Relaxed structures from a DFT study of vinyltrimethylsilane adsorbed on α-cristobalite SiO2(101) with 4.9 single silanols per nm²

They can include metastable forms and reference structures, such as a clean host or a free molecule. Learned potentials proposed many of the starting structures, and made any amorphous part.

A slab (C5H28O64Si33), relaxed in r2SCAN+rVV10 with the first 40 atoms held:
130
Lattice="12.8567 0 0 -2.0524 12.6918 0 0 0 29" pbc="T T F"
H 7.08 2.814 5
H 3.353 5.987 5
H -0.375 9.16 5
H 8.755 12.333 5
H 1.73 0.184 5.474
H 10.859 3.357 5.474
H 7.132 6.53 5.474
H 3.405 9.703 5.474
O 5.86 1.102 6.332
O 2.133 4.275 6.332
O 11.262 7.448 6.332
O 7.535 10.621 6.332
Si 6.589 2.542 6.355
Si 2.862 5.715 6.355
Si -0.866 8.888 6.355
Si 8.264 12.061 6.355
Si 2.254 0.294 6.843
O 9.267 0.518 6.773
Si 11.383 3.467 6.843
O 5.539 3.691 6.773
Si 7.656 6.64 6.843
O 1.812 6.864 6.773
Si 3.929 9.813 6.843
O 10.941 10.037 6.773
O 0 2.816 6.898
O 9.129 5.989 6.898
O 5.402 9.162 6.898
O 1.675 12.335 6.898
Si 5.232 0.017 7.345
O 2.383 1.84 7.29
Si 1.505 3.19 7.345
O 11.512 5.013 7.29
Si 10.634 6.363 7.345
O 7.785 8.186 7.29
Si 6.907 9.536 7.345
O 4.058 11.358 7.29
O 7.806 2.577 7.414
O 4.078 5.75 7.414
O 0.351 8.923 7.414
O 9.48 12.096 7.414
Si 9.107 1.72 7.852
O 10.408 2.676 7.863
Si 5.378 4.892 7.855
O 6.68 5.847 7.863
Si 1.65 8.066 7.855
O 2.954 9.018 7.865
Si 10.776 11.238 7.85
O -0.774 12.188 7.865
O 5.268 0.637 8.833
O 1.533 3.822 8.828
O 10.668 7.006 8.822
O 6.923 10.174 8.825
O 10.538 10.668 9.343
O 8.924 1.156 9.353
O 5.184 4.332 9.36
O 1.449 7.514 9.363
O 0.092 2.137 10.24
O 9.194 5.332 10.209
O 5.468 8.508 10.243
O 1.727 11.681 10.236
Si 4.603 0.388 10.278
Si 0.87 3.559 10.27
Si 9.986 6.745 10.254
Si 6.253 9.928 10.267
O 3.595 1.61 10.596
O -0.154 4.763 10.605
O 8.967 7.949 10.587
O 5.239 11.133 10.609
Si 9.39 1.37 10.89
Si 5.65 4.533 10.9
Si 1.908 7.707 10.904
Si 11.034 10.847 10.872
O -0.352 10.21 11.041
O 10.862 0.757 11.139
O 7.128 3.936 11.139
O 3.384 7.106 11.142
O 9.51 2.936 11.273
O 5.753 6.098 11.295
O 2.006 9.263 11.334
O -1.687 12.405 11.281
O 5.749 0.384 11.417
Si 12.413 1.108 11.381
O 2.026 3.576 11.401
Si 8.675 4.312 11.366
O 11.139 6.744 11.389
Si 4.93 7.483 11.384
O 7.42 9.934 11.387
Si 1.173 10.649 11.355
Si -0.396 5.884 11.75
Si 8.73 9.06 11.742
O 8.33 0.6 11.828
Si 3.352 2.716 11.754
O 4.608 3.733 11.844
O 0.866 6.894 11.842
O 10.002 10.057 11.839
Si 5.044 12.247 11.778
O -0.214 1.804 12.839
O 8.9 5.036 12.813
O 5.121 8.19 12.844
O 1.345 11.43 12.768
O 8.384 8.31 13.148
H 0.678 1.723 13.204
O 3.022 1.967 13.161
H 9.799 4.984 13.167
O -0.732 5.15 13.166
H 8.657 7.387 13.225
H 6.027 8.215 13.18
H 4.766 10.582 13.227
O 4.916 11.533 13.224
H 3.38 1.077 13.27
H -0.408 4.249 13.279
H -0.8 8.675 13.389
H 1.469 10.896 13.572
H -0.985 11.742 13.933
H 1.697 8.338 14.289
H 10.652 8.425 14.415
C -1.114 8.5 14.421
H -0.71 7.537 14.742
C 2.092 9.148 14.898
H 3.175 9.215 14.945
C -1.297 11.521 14.955
H 10.467 11.496 14.972
Si -0.591 9.89 15.549
C 1.284 9.992 15.55
H -0.974 12.35 15.592
H 1.765 10.772 16.144
C -1.154 9.571 17.304
H 10.611 9.532 17.356
H -0.766 8.622 17.678
H -0.818 10.36 17.98

A slab (C5H28O64Si33), relaxed in r2SCAN+rVV10 with the first 40 atoms held:
130
Lattice="12.8567 0 0 -2.0524 12.6918 0 0 0 29" pbc="T T F"
H 7.08 2.814 5
H 3.353 5.987 5
H -0.375 9.16 5
H 8.755 12.333 5
H 1.73 0.184 5.474
H 10.859 3.357 5.474
H 7.132 6.53 5.474
H 3.405 9.703 5.474
O 5.86 1.102 6.332
O 2.133 4.275 6.332
O 11.262 7.448 6.332
O 7.535 10.621 6.332
Si 6.589 2.542 6.355
Si 2.862 5.715 6.355
Si -0.866 8.888 6.355
Si 8.264 12.061 6.355
Si 2.254 0.294 6.843
O 9.267 0.518 6.773
Si 11.383 3.467 6.843
O 5.539 3.691 6.773
Si 7.656 6.64 6.843
O 1.812 6.864 6.773
Si 3.929 9.813 6.843
O 10.941 10.037 6.773
O 0 2.816 6.898
O 9.129 5.989 6.898
O 5.402 9.162 6.898
O 1.675 12.335 6.898
Si 5.232 0.017 7.345
O 2.383 1.84 7.29
Si 1.505 3.19 7.345
O 11.512 5.013 7.29
Si 10.634 6.363 7.345
O 7.785 8.186 7.29
Si 6.907 9.536 7.345
O 4.058 11.358 7.29
O 7.806 2.577 7.414
O 4.078 5.75 7.414
O 0.351 8.923 7.414
O 9.48 12.096 7.414
Si 5.373 4.892 7.849
Si 1.648 8.066 7.849
Si 9.105 1.721 7.856
O 10.409 2.672 7.865
O 6.68 5.843 7.866
O 2.954 9.017 7.864
Si 10.781 11.239 7.854
O -0.774 12.194 7.863
O 5.274 0.657 8.823
O 1.534 3.83 8.823
O 10.675 6.988 8.83
O 6.935 10.138 8.843
O 5.135 4.322 9.342
O 1.422 7.498 9.341
O 8.908 1.176 9.368
O 10.599 10.679 9.358
O 0.086 2.145 10.222
O 9.19 5.332 10.218
O 1.797 11.638 10.211
Si 4.61 0.375 10.259
Si 0.866 3.566 10.261
Si 10.016 6.73 10.277
O 5.483 8.494 10.305
Si 6.303 9.893 10.306
O 3.568 1.56 10.599
O -0.156 4.76 10.61
O 9.01 7.947 10.611
O 5.298 11.116 10.634
Si 9.382 1.37 10.905
Si 5.635 4.485 10.87
Si 1.929 7.676 10.866
Si 11.08 10.878 10.893
O 7.113 3.859 11.025
O 3.397 7.027 11.025
O 10.857 0.763 11.13
O -0.296 10.277 11.119
O 9.48 2.928 11.338
Si 8.635 4.307 11.341
O 5.757 6.037 11.311
O 2.074 9.234 11.277
O -1.674 12.442 11.292
O 5.764 0.397 11.392
Si 12.405 1.13 11.371
O 2.032 3.563 11.383
O 11.165 6.709 11.411
Si 4.92 7.42 11.378
O 7.463 9.898 11.429
Si 1.255 10.623 11.361
Si 3.337 2.684 11.742
O 4.614 3.677 11.834
Si -0.353 5.873 11.779
O 0.89 6.907 11.829
Si 8.801 9.048 11.785
O 10.042 10.088 11.839
Si 5.039 12.242 11.766
O 8.345 0.569 11.858
O 8.787 5.105 12.748
O -0.261 1.851 12.826
O 5.071 8.107 12.848
O 1.479 11.343 12.811
H 3.261 1.024 13.235
H 0.642 1.857 13.172
O 2.995 1.949 13.157
H -0.592 4.191 13.21
O -0.498 5.15 13.219
H 8.785 7.365 13.232
O 8.604 8.313 13.213
H 2.38 11.294 13.163
O 4.698 11.526 13.191
H 6.704 2.422 13.392
H 5.098 10.664 13.351
H 8.941 4.595 13.561
H 5.403 7.551 13.559
H 6.5 5.527 13.837
H 5.26 2.191 14.367
H 9.164 2.151 14.424
C 6.347 2.287 14.416
H 6.752 1.345 14.794
H 5.018 5.276 14.783
C 6.109 5.333 14.838
C 9.52 2.99 15.017
H 10.599 3.079 15.108
Si 6.803 3.722 15.515
H 6.38 6.171 15.486
C 8.674 3.85 15.597
H 9.118 4.662 16.176
H 5.062 3.418 17.249
C 6.154 3.463 17.25
H 6.528 2.53 17.676
H 6.452 4.277 17.914

A slab (C5H28O64Si33), relaxed in r2SCAN+rVV10 with the first 40 atoms held:
130
Lattice="12.8567 0 0 -2.0524 12.6918 0 0 0 29" pbc="T T F"
H 7.08 2.814 5
H 3.353 5.987 5
H -0.375 9.16 5
H 8.755 12.333 5
H 1.73 0.184 5.474
H 10.859 3.357 5.474
H 7.132 6.53 5.474
H 3.405 9.703 5.474
O 5.86 1.102 6.332
O 2.133 4.275 6.332
O 11.262 7.448 6.332
O 7.535 10.621 6.332
Si 6.589 2.542 6.355
Si 2.862 5.715 6.355
Si -0.866 8.888 6.355
Si 8.264 12.061 6.355
Si 2.254 0.294 6.843
O 9.267 0.518 6.773
Si 11.383 3.467 6.843
O 5.539 3.691 6.773
Si 7.656 6.64 6.843
O 1.812 6.864 6.773
Si 3.929 9.813 6.843
O 10.941 10.037 6.773
O 0 2.816 6.898
O 9.129 5.989 6.898
O 5.402 9.162 6.898
O 1.675 12.335 6.898
Si 5.232 0.017 7.345
O 2.383 1.84 7.29
Si 1.505 3.19 7.345
O 11.512 5.013 7.29
Si 10.634 6.363 7.345
O 7.785 8.186 7.29
Si 6.907 9.536 7.345
O 4.058 11.358 7.29
O 7.806 2.577 7.414
O 4.078 5.75 7.414
O 0.351 8.923 7.414
O 9.48 12.096 7.414
Si 9.105 1.719 7.855
O 10.408 2.674 7.864
Si 5.377 4.893 7.854
O 6.681 5.846 7.865
Si 1.646 8.065 7.851
O 2.953 9.015 7.865
Si 10.781 11.239 7.852
O -0.774 12.195 7.862
O 5.26 0.648 8.829
O 1.539 3.833 8.822
O 10.649 7.002 8.824
O 6.943 10.156 8.833
O 1.409 7.496 9.344
O 8.912 1.157 9.359
O 5.177 4.335 9.36
O 10.599 10.675 9.353
O 0.067 2.159 10.21
O 9.196 5.335 10.243
O 5.453 8.511 10.237
O 1.771 11.654 10.242
Si 4.599 0.385 10.271
Si 0.858 3.571 10.254
Si 9.981 6.755 10.267
Si 6.279 9.908 10.279
O 3.574 1.588 10.606
O -0.162 4.775 10.588
O 8.966 7.959 10.611
O 5.271 11.13 10.597
Si 9.38 1.359 10.898
Si 5.639 4.531 10.9
Si 1.906 7.672 10.873
Si 11.068 10.888 10.889
O 3.377 7.035 11.041
O 10.858 0.76 11.136
O 7.114 3.93 11.141
O -0.318 10.274 11.137
O 9.484 2.923 11.291
O 5.738 6.089 11.322
O 2.042 9.23 11.284
O -1.668 12.454 11.272
O 5.755 0.405 11.402
Si 12.405 1.138 11.365
O 2.012 3.571 11.389
Si 8.66 4.307 11.383
O 11.149 6.764 11.384
Si 4.902 7.473 11.352
O 7.424 9.902 11.417
Si 1.233 10.625 11.383
Si 3.333 2.711 11.75
Si -0.4 5.888 11.742
O 8.338 0.561 11.844
O 4.595 3.721 11.841
O 0.874 6.882 11.84
Si 8.773 9.075 11.779
O 10.007 10.119 11.826
Si 5.029 12.236 11.755
O -0.229 1.859 12.814
O 8.852 5.011 12.843
O 5.081 8.243 12.77
O 1.461 11.319 12.842
O -0.753 5.141 13.147
H 0.669 1.807 13.169
O 3 1.98 13.168
H -0.467 4.222 13.235
H 9.76 5.044 13.175
H 8.482 7.417 13.234
O 8.649 8.365 13.226
H 2.353 11.238 13.207
O 4.698 11.489 13.163
H 3.326 1.08 13.283
H 5.063 10.603 13.278
H 2.866 5.494 13.407
H 5.208 7.694 13.564
H 2.78 8.551 13.974
H 5.366 5.064 14.2
C 2.577 5.323 14.447
H 1.485 5.292 14.475
H 2.953 4.342 14.747
C 5.817 5.847 14.806
H 6.904 5.867 14.813
C 2.522 8.342 15.014
H 1.433 8.362 15.099
C 5.069 6.713 15.499
Si 3.193 6.681 15.567
H 2.918 9.156 15.628
H 5.602 7.463 16.087
C 2.684 6.364 17.339
H 1.596 6.361 17.433
H 3.055 5.4 17.691
H 3.072 7.136 18.008

A slab (C5H28O64Si33), relaxed in r2SCAN+rVV10 with the first 40 atoms held:
130
Lattice="12.8567 0 0 -2.0524 12.6918 0 0 0 29" pbc="T T F"
H 7.08 2.814 5
H 3.353 5.987 5
H -0.375 9.16 5
H 8.755 12.333 5
H 1.73 0.184 5.474
H 10.859 3.357 5.474
H 7.132 6.53 5.474
H 3.405 9.703 5.474
O 5.86 1.102 6.332
O 2.133 4.275 6.332
O 11.262 7.448 6.332
O 7.535 10.621 6.332
Si 6.589 2.542 6.355
Si 2.862 5.715 6.355
Si -0.866 8.888 6.355
Si 8.264 12.061 6.355
Si 2.254 0.294 6.843
O 9.267 0.518 6.773
Si 11.383 3.467 6.843
O 5.539 3.691 6.773
Si 7.656 6.64 6.843
O 1.812 6.864 6.773
Si 3.929 9.813 6.843
O 10.941 10.037 6.773
O 0 2.816 6.898
O 9.129 5.989 6.898
O 5.402 9.162 6.898
O 1.675 12.335 6.898
Si 5.232 0.017 7.345
O 2.383 1.84 7.29
Si 1.505 3.19 7.345
O 11.512 5.013 7.29
Si 10.634 6.363 7.345
O 7.785 8.186 7.29
Si 6.907 9.536 7.345
O 4.058 11.358 7.29
O 7.806 2.577 7.414
O 4.078 5.75 7.414
O 0.351 8.923 7.414
O 9.48 12.096 7.414
Si 9.107 1.72 7.851
O 10.408 2.676 7.863
Si 5.377 4.892 7.856
O 6.68 5.846 7.863
Si 1.651 8.068 7.855
O 2.955 9.019 7.864
Si 10.775 11.238 7.85
O -0.774 12.187 7.865
O 5.262 0.625 8.839
O 1.539 3.828 8.824
O 10.661 7.001 8.825
O 6.925 10.17 8.826
O 8.928 1.149 9.35
O 10.53 10.671 9.342
O 5.184 4.33 9.36
O 1.454 7.526 9.366
O 0.112 2.115 10.214
O 9.179 5.333 10.212
O 5.473 8.503 10.248
Si 4.609 0.374 10.291
Si 0.87 3.546 10.259
Si 9.98 6.74 10.258
Si 6.259 9.922 10.27
O 1.747 11.66 10.272
O 3.594 1.593 10.607
O -0.176 4.73 10.594
O 8.971 7.948 10.603
O 5.245 11.129 10.61
Si 9.401 1.366 10.884
Si 5.649 4.526 10.901
Si 1.907 7.696 10.912
Si 11.038 10.843 10.868
O -0.349 10.199 11.012
O 10.874 0.758 11.133
O 7.125 3.923 11.141
O 3.387 7.104 11.146
O 9.516 2.934 11.26
O 5.753 6.09 11.298
O -1.677 12.398 11.284
O 5.761 0.385 11.423
Si 12.427 1.103 11.368
O 2.024 3.572 11.392
Si 8.672 4.304 11.365
O 11.136 6.723 11.391
Si 4.934 7.476 11.388
O 1.992 9.242 11.384
O 7.423 9.932 11.391
Si 1.163 10.633 11.383
Si -0.402 5.854 11.738
O 8.345 0.596 11.825
Si 3.348 2.71 11.753
O 4.604 3.726 11.843
O 0.866 6.853 11.82
Si 8.736 9.065 11.755
O 10.01 10.058 11.84
Si 5.057 12.246 11.777
O -0.194 1.82 12.817
O 8.903 5.008 12.82
O 5.128 8.183 12.848
O 1.279 11.409 12.804
H 0.713 1.776 13.154
O 3.004 1.971 13.163
H -0.438 4.197 13.241
H 9.803 4.945 13.168
O -0.727 5.115 13.156
H 6.033 8.191 13.19
O 8.387 8.336 13.168
H 4.824 10.574 13.228
O 4.927 11.532 13.223
H 3.34 1.072 13.269
H 8.728 7.445 13.301
H -0.474 8.708 13.329
H 1.503 10.908 13.606
H 2.433 7.354 14.044
H 11.524 7.533 14.323
C -0.778 8.476 14.351
H -1.472 9.257 14.674
H 1.427 6.101 14.758
H 3.436 9.415 14.944
C 1.919 7.055 14.96
C 2.807 10.213 15.332
H 3.286 11.182 15.44
Si 0.672 8.325 15.526
H 2.678 6.889 15.727
C 1.527 9.989 15.652
H 0.961 10.837 16.045
H -0.501 6.919 17.193
C 0.02 7.88 17.222
H -0.689 8.628 17.585
H 0.827 7.801 17.953

A slab (C5H28O64Si33), relaxed in r2SCAN+rVV10 with the first 40 atoms held:
130
Lattice="12.8567 0 0 -2.0524 12.6918 0 0 0 29" pbc="T T F"
H 7.08 2.814 5
H 3.353 5.987 5
H -0.375 9.16 5
H 8.755 12.333 5
H 1.73 0.184 5.474
H 10.859 3.357 5.474
H 7.132 6.53 5.474
H 3.405 9.703 5.474
O 5.86 1.102 6.332
O 2.133 4.275 6.332
O 11.262 7.448 6.332
O 7.535 10.621 6.332
Si 6.589 2.542 6.355
Si 2.862 5.715 6.355
Si -0.866 8.888 6.355
Si 8.264 12.061 6.355
Si 2.254 0.294 6.843
O 9.267 0.518 6.773
Si 11.383 3.467 6.843
O 5.539 3.691 6.773
Si 7.656 6.64 6.843
O 1.812 6.864 6.773
Si 3.929 9.813 6.843
O 10.941 10.037 6.773
O 0 2.816 6.898
O 9.129 5.989 6.898
O 5.402 9.162 6.898
O 1.675 12.335 6.898
Si 5.232 0.017 7.345
O 2.383 1.84 7.29
Si 1.505 3.19 7.345
O 11.512 5.013 7.29
Si 10.634 6.363 7.345
O 7.785 8.186 7.29
Si 6.907 9.536 7.345
O 4.058 11.358 7.29
O 7.806 2.577 7.414
O 4.078 5.75 7.414
O 0.351 8.923 7.414
O 9.48 12.096 7.414
Si 9.098 1.718 7.849
Si 5.384 4.897 7.834
O 10.408 2.666 7.866
O 6.679 5.858 7.861
Si 1.65 8.063 7.853
O 2.952 9.021 7.864
Si 10.778 11.236 7.854
O -0.775 12.19 7.866
O 5.19 0.656 8.838
O 10.673 7 8.825
O 6.946 10.182 8.82
O 1.578 3.779 8.852
O 8.819 1.153 9.335
O 5.233 4.296 9.313
O 10.584 10.638 9.344
O 1.465 7.479 9.35
O 0.092 2.106 10.214
O 9.277 5.27 10.216
O 5.462 8.515 10.197
Si 4.588 0.407 10.317
Si 0.909 3.501 10.297
Si 10.029 6.704 10.268
Si 6.274 9.913 10.254
O 1.781 11.66 10.301
O -0.11 4.723 10.599
O 8.983 7.881 10.626
O 5.264 11.115 10.608
Si 9.379 1.304 10.845
O 3.577 1.566 10.803
Si 5.724 4.544 10.828
O 10.842 0.645 10.908
Si 1.952 7.655 10.886
Si 11.052 10.829 10.882
O 7.18 3.909 11.108
O 3.435 7.057 11.11
O -0.323 10.23 11.117
O 5.858 6.114 11.183
Si 12.345 1.068 11.31
O 9.539 2.855 11.274
Si 4.98 7.459 11.332
O 2.054 9.218 11.283
O -1.711 12.386 11.279
O 5.8 0.425 11.39
Si 8.733 4.251 11.361
O 11.197 6.717 11.388
O 7.43 9.887 11.385
Si 1.22 10.593 11.384
O 2.002 3.486 11.499
O 4.626 3.829 11.745
Si -0.344 5.839 11.745
O 8.381 0.517 11.849
O 0.922 6.845 11.835
Si 8.747 9.022 11.751
O 10.021 10.012 11.828
Si 5.043 12.233 11.757
Si 3.41 2.765 11.91
O 12.403 1.753 12.778
O 8.959 4.954 12.816
O 5.206 8.122 12.806
O 1.39 11.23 12.885
H 6.116 8.094 13.134
H -0.433 4.158 13.208
H 9.861 4.905 13.162
O -0.677 5.092 13.156
O 8.384 8.311 13.173
H 2.3 11.296 13.206
O 4.672 11.515 13.173
H 0.272 1.312 13.282
H 3.143 5.593 13.297
H 8.739 7.428 13.322
H 5.043 10.642 13.338
H 0.264 12.615 13.463
O 1.72 0.648 13.716
H 4.442 1.616 13.705
C 3.58 2.305 13.702
H 6.105 5.03 13.74
H 6.53 3.359 14.083
C 3.069 5.293 14.344
C 2.422 1.652 14.445
C 5.967 4.218 14.455
H 2.014 5.096 14.555
H 1.66 2.4 14.688
Si 4.157 3.822 14.732
H 3.367 6.153 14.95
H 2.769 1.233 15.394
H 6.43 4.53 15.394
C 3.949 3.393 16.548
H 4.537 2.515 16.828
H 2.911 3.206 16.831
H 4.306 4.23 17.154
